Relaxed crystal structures

MnPdSi (P-62m), relaxed in PBE:
{"group": "P-62m", "cell": {"a": 6.449, "c": 3.528}, "sites": [["Mn", "3g", 0.5973, 0, 0.5], ["Pd", "3f", 0.2633, 0, 0], ["Si", "2c", "1/3", "2/3", 0], ["Si", "1b", 0, 0, 0.5]]}
